Relaxed surfaces of ScRh2Mg2 (I4/mmm)

Miller indices refer to the conventional cell with roughly a = 3.2 Å, c = 16.5 Å. A slab's termination, or an adsorbate's site, needn't be the most stable one. Unless it was free, the lattice is the bulk crystal's, which may come from another functional.

A (001) slab (2 Mg, 2 Rh and 1 Sc atoms), relaxed in RPBE:
5
Lattice="3.2324 0 0 0 3.2324 0 0 0 21.1529" pbc="T T F"
Mg 0 0 7.485
Rh 1.616 1.616 8.952
Sc 0 0 10.576
Rh 1.616 1.616 12.201
Mg 0 0 13.667

A (001) slab with CO added as an adsorbate (1 C, 8 Mg, 1 O, 8 Rh and 4 Sc atoms), relaxed in RPBE with the first 12 atoms held:
22
Lattice="6.4649 0 0 0 6.4649 0 0 0 21.1529" pbc="T T F"
Mg 0 0 6.235
Mg 3.232 0 6.235
Mg 0 3.232 6.235
Mg 3.232 3.232 6.235
Rh 1.616 1.616 7.702
Rh 4.849 1.616 7.702
Rh 1.616 4.849 7.702
Rh 4.849 4.849 7.702
Sc 0 0 9.326
Sc 3.232 0 9.326
Sc 0 3.232 9.326
Sc 3.232 3.232 9.326
Rh 1.608 1.625 10.951
Rh 4.857 1.625 10.951
Rh 1.608 4.841 10.951
Rh 4.857 4.841 10.951
Mg 0 0.001 12.426
Mg 3.232 0.001 12.411
Mg 3.233 3.233 12.426
Mg 0 3.233 12.512
C 6.461 3.224 14.814
O 6.457 3.221 15.967

A (001) slab with CO added as an adsorbate (1 C, 8 Mg, 1 O, 8 Rh and 4 Sc atoms), relaxed in RPBE with the first 12 atoms held:
22
Lattice="6.4649 0 0 0 6.4649 0 0 0 21.1529" pbc="T T F"
Mg 0 0 6.235
Mg 3.232 0 6.235
Mg 0 3.232 6.235
Mg 3.232 3.232 6.235
Rh 1.616 1.616 7.702
Rh 4.849 1.616 7.702
Rh 1.616 4.849 7.702
Rh 4.849 4.849 7.702
Sc 0 0 9.326
Sc 3.232 0 9.326
Sc 0 3.232 9.326
Sc 3.232 3.232 9.326
Rh 4.849 1.616 10.929
Rh 1.616 4.849 10.929
Rh 4.849 4.849 10.888
Rh 1.616 1.616 11.391
Mg 3.336 3.336 12.443
Mg 6.361 3.336 12.443
Mg 3.336 6.361 12.443
Mg 6.361 6.361 12.443
C 1.616 1.616 13.287
O 1.616 1.616 14.493

A (001) slab with CO added as an adsorbate (1 C, 8 Mg, 1 O, 8 Rh and 4 Sc atoms), relaxed in RPBE with the first 12 atoms held:
22
Lattice="6.4649 0 0 0 6.4649 0 0 0 21.1529" pbc="T T F"
Mg 0 0 6.235
Mg 3.232 0 6.235
Mg 0 3.232 6.235
Mg 3.232 3.232 6.235
Rh 1.616 1.616 7.702
Rh 4.849 1.616 7.702
Rh 1.616 4.849 7.702
Rh 4.849 4.849 7.702
Sc 0 0 9.326
Sc 3.232 0 9.326
Sc 0 3.232 9.326
Sc 3.232 3.232 9.326
Rh 4.847 1.623 10.932
Rh 1.61 4.851 10.932
Rh 4.829 4.868 10.954
Rh 1.568 1.665 11.099
Mg 3.303 3.309 12.436
Mg 6.39 6.395 12.436
Mg 6.399 3.299 12.527
Mg 3.235 6.462 12.513
C 1.66 1.573 13.099
O 1.034 2.194 14.015
